Relaxed structures from a DFT study of amorphous Ru80Si20; melt-quenched

They can include metastable forms, forms that only their symmetry keeps from distorting, and reference structures, such as a clean host or a free molecule. Many lattices were held, and may come from another functional. Learned potentials proposed many of the starting structures, and made any amorphous part.

A cell of the glass (112 Ru and 28 Si atoms), relaxed in PBEsol with its volume free:
140
Lattice="12.3421 0 0 0 12.3421 0 0 0 12.3421" pbc="T T T"
Ru 4.628 1.501 0.124
Ru 3.325 5.141 0.232
Ru 8.059 4.514 0.779
Ru 10.664 5.987 0.79
Ru 8.074 12.123 0.76
Ru 0.881 6.03 0.866
Ru 5.887 5.996 0.896
Si 9.734 8.217 0.864
Si 0.287 3.718 1.035
Ru 2.609 2.675 1.071
Ru 12.118 8.429 1.137
Ru 10.467 0.675 1.237
Ru 6.86 2.136 1.289
Ru 4.266 9.896 1.283
Ru 3.168 7.423 1.373
Ru 10.181 10.463 1.433
Ru 10.305 3.22 1.49
Ru 0.358 11.066 1.51
Ru 2.761 0.136 1.596
Ru 5.589 12.06 1.654
Ru 0.453 1.357 1.838
Ru 7.612 9.685 1.751
Ru 4.719 3.974 1.986
Ru 8.124 6.953 2.091
Si 5.584 8.121 2.237
Si 2.039 9.583 2.353
Ru 2.375 4.844 2.574
Si 9.529 5.081 2.812
Ru 8.702 1.358 2.942
Ru 4.444 1.663 2.903
Ru 1.237 7.362 3.134
Ru 12.066 4.62 3.155
Ru 6.859 5.006 3.156
Ru 4.535 6.132 3.243
Ru 11.044 7.022 3.193
Si 8.676 11.35 3.26
Ru 9.408 8.882 3.355
Si 11.008 2.244 3.518
Ru 4.014 11.317 3.514
Ru 11.207 12.041 3.457
Ru 2.039 2.296 3.57
Ru 11.958 9.521 3.576
Ru 6.163 10.037 3.78
Ru 1.426 11.804 3.762
Ru 6.409 0.385 3.906
Si 6.562 2.757 3.851
Ru 3.617 8.626 3.935
Ru 6.603 7.386 4.263
Ru 8.851 3.516 4.49
Ru 4.153 3.965 4.579
Ru 8.744 6.186 4.823
Si 1.367 4.094 4.909
Si 3.185 0.634 5.032
Ru 2.574 6.278 4.994
Ru 0.202 1.255 5.203
Ru 9.862 0.994 5.408
Ru 12.284 6.093 5.355
Si 10.887 8.107 5.375
Ru 8.279 9.048 5.381
Ru 11.215 3.643 5.522
Ru 1.182 8.515 5.479
Ru 10.286 10.777 5.507
Ru 7.832 11.58 5.512
Ru 6.772 4.432 5.747
Ru 4.957 6.22 5.747
Si 0.387 10.936 5.73
Ru 5.203 1.828 5.838
Si 5.335 9.142 5.806
Ru 2.94 10.597 5.768
Ru 5.252 11.62 5.955
Ru 2.689 2.53 6.264
Ru 7.758 1.936 6.382
Ru 3.407 8.202 6.744
Ru 6.925 7.533 6.753
Ru 9.046 4.272 6.983
Ru 9.521 7.146 7.127
Ru 4.483 4.015 7.162
Ru 1.841 4.859 7.155
Ru 11.45 0.102 7.334
Ru 1.633 0.196 7.261
Ru 0.313 2.595 7.337
Ru 11.588 9.306 7.354
Si 10.167 2.193 7.48
Si 9.216 9.571 7.537
Ru 6.871 10.107 7.464
Ru 11.44 5.192 7.643
Ru 1.085 7.238 7.667
Ru 8.947 12.02 7.73
Ru 1.618 9.927 7.8
Ru 6.426 0.363 7.973
Si 6.719 3.524 7.982
Si 3.72 6.235 7.999
Ru 3.928 0.629 8.082
Ru 7.37 5.77 8.245
Ru 4.299 10.276 8.159
Ru 2.671 2.98 8.757
Si 11.276 7.338 8.758
Ru 5.439 7.963 8.779
Ru 8.199 1.988 9.034
Si 0.585 4.26 9.169
Ru 8.266 8.147 9.332
Ru 2.892 8.312 9.343
Ru 5.286 2.368 9.423
Ru 0.154 11.376 9.396
Ru 5.121 5.058 9.547
Ru 9.532 5.817 9.456
Ru 0.494 1.612 9.592
Ru 10.711 3.327 9.618
Ru 10.113 10.314 9.605
Ru 10.436 0.741 9.689
Ru 0.42 8.823 9.842
Si 6.639 9.938 9.797
Ru 2.611 11.181 9.767
Ru 2.446 5.6 9.879
Ru 7.907 11.958 10.204
Ru 5.188 12.185 10.246
Ru 7.678 4.164 10.412
Ru 2.868 1.219 10.536
Si 6.52 6.611 10.484
Ru 12.055 5.837 10.686
Si 3.671 3.53 10.881
Ru 10.443 7.987 10.893
Ru 4.505 9.587 10.862
Si 6.793 1.553 11.218
Ru 4.265 7.09 11.164
Ru 1.341 3.52 11.304
Si 1.676 7.302 11.408
Si 9.925 4.457 11.529
Ru 8.503 9.647 11.583
Si 9.986 11.814 11.602
Ru 9.077 2.118 11.698
Ru 11.788 10.217 11.659
Ru 0.906 0.039 11.77
Ru 11.649 1.954 11.774
Ru 8.357 6.761 11.773
Ru 5.734 3.863 11.938
Si 3.537 11.56 11.969
Ru 1.946 9.59 12.103
Si 6.3 10.849 12.074
Ru 6.264 8.388 12.33

A cell of the glass (112 Ru and 28 Si atoms), relaxed in PBEsol with its volume free:
140
Lattice="12.3479 0 0 0 12.3479 0 0 0 12.3479" pbc="T T T"
Ru 5.9 7.793 0.049
Ru 4.218 5.605 0.241
Si 5.801 11.689 0.198
Ru 8.396 7.546 0.46
Ru 5.344 3.222 0.72
Ru 3.364 8.069 0.898
Ru 3.193 11.904 0.892
Ru 7.154 1.696 1.043
Si 12.026 3.698 1.04
Ru 1.661 5.052 1.036
Ru 11.967 10.122 1.048
Ru 11.339 1.405 1.149
Ru 1.594 2.093 1.158
Ru 9.647 5.319 1.151
Ru 8.096 11.661 1.22
Si 9.433 9.718 1.309
Ru 6.531 5.467 1.629
Ru 0.933 7.63 1.678
Ru 10.656 7.692 1.856
Ru 7.003 9.427 1.974
Ru 3.476 3.839 2.145
Ru 4.616 10.013 2.126
Ru 1.982 9.9 2.232
Si 5.112 7.271 2.282
Ru 0.882 12.145 2.348
Ru 5.595 0.203 2.455
Ru 9.088 1.328 2.515
Si 3.546 1.473 2.494
Ru 8.283 3.652 2.461
Ru 11.953 5.698 2.602
Ru 10.498 11.543 2.666
Si 7.565 7.218 2.855
Ru 5.785 3.142 3.167
Ru 10.831 3.383 3.159
Si 2.168 5.82 3.288
Si 11.837 1.287 3.547
Ru 1.086 3.576 3.523
Ru 3.175 8.086 3.48
Ru 12.044 9.535 3.491
Ru 9.444 5.912 3.596
Ru 9.121 8.958 3.638
Ru 8.027 11.455 3.667
Ru 3.299 11.612 3.68
Ru 4.592 5.519 3.921
Ru 7.151 4.97 4.248
Ru 5.582 8.464 4.353
Ru 1.908 1.313 4.512
Si 7.479 2.163 4.501
Si 3.447 3.328 4.537
Ru 5.63 11.033 4.468
Ru 11.067 7.534 4.557
Ru 4.8 1.205 4.817
Ru 1.091 7.337 4.819
Si 1.528 10.364 4.807
Si 10.067 10.677 4.911
Ru 9.631 0.88 4.998
Ru 11.866 5.097 5.037
Ru 9.315 3.716 5.148
Ru 7.607 7.265 5.309
Ru 12.101 11.993 5.319
Ru 11.747 2.53 5.629
Ru 3.702 9.722 5.603
Ru 2.116 4.991 5.661
Ru 7.239 0.165 5.793
Ru 5.589 3.625 5.831
Ru 3.699 7.109 5.811
Ru 7.497 9.893 5.809
Si 9.775 5.97 6.038
Ru 11.872 9.493 6.173
Si 5.701 6.017 6.269
Ru 9.552 8.473 6.383
Ru 3.403 12.244 6.546
Si 0.988 1.098 6.742
Ru 3.115 2.493 6.794
Ru 7.899 2.431 6.946
Ru 7.773 5.055 6.963
Ru 1.845 8.324 7.003
Ru 11.806 6.953 7.071
Ru 5.677 8.419 7.056
Ru 9.468 11.173 7.121
Ru 5.484 1.421 7.248
Si 0.179 4.414 7.241
Ru 5.739 11.088 7.183
Si 10.035 1.187 7.31
Ru 1.49 10.877 7.275
Ru 10.07 3.793 7.645
Ru 3.87 4.93 7.551
Si 7.752 7.551 7.8
Ru 3.748 9.948 8.236
Ru 11.744 11.849 8.196
Ru 6.149 3.66 8.33
Ru 7.599 0.161 8.411
Si 0.044 9.191 8.429
Ru 11.907 2.192 8.486
Ru 9.702 6.325 8.463
Ru 3.77 7.394 8.472
Ru 7.609 9.966 8.488
Ru 1.446 6.296 8.603
Ru 1.752 3.639 8.787
Ru 10.077 9.087 8.795
Si 4.216 0.287 8.854
Ru 1.943 1.024 8.854
Ru 6.04 6.181 8.854
Ru 4.003 2.722 9.269
Ru 9.348 1.89 9.524
Ru 8.344 4.315 9.491
Ru 11.557 4.692 9.632
Ru 1.932 8.814 9.676
Ru 5.664 8.696 9.815
Ru 9.514 11.312 9.78
Si 6.827 2.057 9.882
Ru 11.735 7.303 9.865
Ru 5.727 11.231 9.883
Ru 3.45 5.259 9.999
Ru 8.084 7.891 10.155
Ru 2.789 11.215 10.258
Si 11.405 0.633 10.375
Ru 12.046 10.396 10.491
Ru 5.589 4.083 10.785
Ru 0.631 2.415 10.889
Si 3.983 7.504 10.901
Si 1.234 4.753 10.96
Ru 9.536 5.969 11.021
Ru 7.711 0.218 11.111
Si 2.62 1.095 11.301
Si 6.947 5.998 11.268
Ru 5.039 1.367 11.413
Ru 9.967 9.122 11.385
Ru 1.777 6.982 11.489
Ru 10.46 3.576 11.592
Ru 7.355 9.855 11.645
Ru 3.214 3.377 11.772
Ru 4.435 9.912 11.805
Si 12.146 8.286 11.955
Ru 1.822 9.797 12.041
Ru 0.694 12.219 12.135
Si 9.269 1.664 12.195
Ru 7.9 3.963 12.189
Ru 11.755 5.898 12.197
Ru 10.267 11.721 12.156

A cell of the glass (112 Ru and 28 Si atoms), relaxed in PBEsol with its volume free:
140
Lattice="12.337 0 0 0 12.337 0 0 0 12.337" pbc="T T T"
Ru 5.152 5.243 0.15
Ru 7.455 10.067 0.24
Ru 2.599 4.959 0.274
Ru 3.299 9.624 0.3
Si 5.333 0.939 0.441
Si 2.038 2.463 0.361
Ru 8.094 7.573 0.356
Ru 3.068 0.28 0.646
Ru 10.319 1.433 0.555
Ru 6.495 3.069 0.707
Ru 10.306 4.107 0.746
Ru 11.865 8.551 0.772
Si 1.214 10.973 0.889
Ru 7.674 0.58 0.979
Si 10.154 6.688 1.023
Ru 5.582 7.674 1.007
Si 9.464 11.31 0.992
Si 3.176 7.2 1.253
Ru 5.3 11.075 1.333
Ru 0.343 0.941 1.482
Si 8.521 2.897 1.713
Ru 0.506 3.887 1.692
Ru 4.182 3.308 1.827
Ru 7.145 5.528 1.788
Ru 9.574 9.082 1.848
Ru 0.945 6.52 1.869
Ru 1.529 9.043 2.414
Ru 11.696 10.619 2.444
Si 4.279 9.17 2.598
Ru 4.833 5.643 2.661
Ru 6.955 9.402 2.679
Ru 2.919 11.237 2.712
Si 10.639 0.395 2.843
Ru 2.196 2.115 2.843
Ru 11.077 5.462 2.842
Ru 4.595 0.985 2.868
Ru 10.817 2.702 2.876
Si 6.863 12.091 3.027
Ru 2.421 4.721 3.145
Ru 8.684 7.04 3.14
Ru 11.603 8.015 3.251
Ru 8.966 11.133 3.329
Ru 6.301 3.4 3.368
Ru 8.427 1.526 3.587
Ru 8.786 4.443 3.604
Ru 3.006 7.179 3.672
Ru 0.276 0.84 4.175
Ru 5.204 11.06 4.247
Ru 0.44 3.588 4.259
Ru 5.62 8.032 4.32
Si 9.653 9.087 4.332
Ru 6.762 5.746 4.391
Ru 0.593 6.13 4.475
Ru 1.039 10.708 4.499
Ru 4.106 2.856 4.714
Ru 2.984 0.119 4.816
Ru 6.147 1.17 4.91
Si 1.371 8.346 4.967
Ru 3.324 9.63 4.957
Si 10.519 3.947 5.096
Si 4.418 5.333 5.06
Ru 10.329 6.426 5.052
Ru 7.361 9.986 5.134
Ru 10.996 11.344 5.075
Ru 10.358 1.474 5.24
Si 1.939 2.196 5.386
Si 8.09 2.849 5.492
Ru 2.209 4.733 5.85
Ru 8.255 7.686 5.849
Ru 11.567 8.799 5.773
Ru 8.507 12.259 5.896
Ru 6.048 3.853 6.327
Ru 8.35 5.122 6.435
Ru 3.46 7.244 6.366
Si 5.105 9.127 6.464
Ru 1.073 12.274 6.609
Ru 6.114 6.671 6.655
Ru 9.403 10.039 6.695
Ru 6.088 11.58 6.686
Si 4.789 1.642 6.807
Ru 12.304 2.229 6.751
Ru 11.877 4.859 6.765
Ru 0.882 7.002 6.97
Ru 9.86 2.897 7.315
Ru 2.382 9.44 7.344
Si 11.962 10.629 7.33
Ru 3.474 11.992 7.301
Ru 10.521 0.241 7.544
Ru 7.292 1.619 7.455
Ru 10.533 7.309 7.489
Ru 2.734 2.637 7.572
Ru 4.049 5.017 7.607
Ru 7.147 9.154 7.73
Ru 1.631 4.831 8.294
Si 9.88 5.14 8.341
Ru 8.054 6.883 8.431
Ru 8.175 11.465 8.461
Si 6.19 5.295 8.625
Ru 0.209 8.788 8.626
Ru 4.622 10.178 8.605
Si 0.715 1.221 8.84
Ru 5.246 2.868 8.825
Ru 4.95 7.601 8.808
Ru 5.578 0.205 8.865
Ru 2.526 7.204 8.908
Ru 9.708 9.112 8.949
Ru 11.974 3.426 9.006
Ru 7.977 3.841 9.056
Ru 1.653 11.33 9.058
Si 8.873 1.453 9.191
Ru 11.885 6.092 9.242
Ru 3.26 0.949 9.568
Ru 11.179 11.009 9.694
Ru 3.978 4.946 10.108
Si 2.906 9.308 10.149
Ru 2.052 3.055 10.152
Ru 10.982 1.226 10.264
Ru 7.739 8.862 10.333
Si 6.771 11.213 10.526
Ru 10.238 4.314 10.577
Si 1.556 5.528 10.571
Ru 9.519 6.866 10.612
Ru 6.495 6.692 10.67
Si 11.61 8.071 10.691
Ru 6.556 1.376 10.824
Si 6.239 3.857 10.787
Ru 5.347 9.14 10.938
Ru 0.813 9.993 11.065
Ru 4.465 11.549 11.059
Ru 8.998 12.083 11.056
Ru 1.182 0.602 11.176
Ru 3.932 7.158 11.271
Ru 8.678 2.53 11.425
Ru 9.876 9.518 11.548
Ru 4.158 2.707 11.573
Ru 12.197 3.016 11.643
Ru 1.516 7.605 11.739
Ru 8.044 4.998 11.839
Ru 11.871 5.823 11.948
Ru 11.42 11.633 12.106
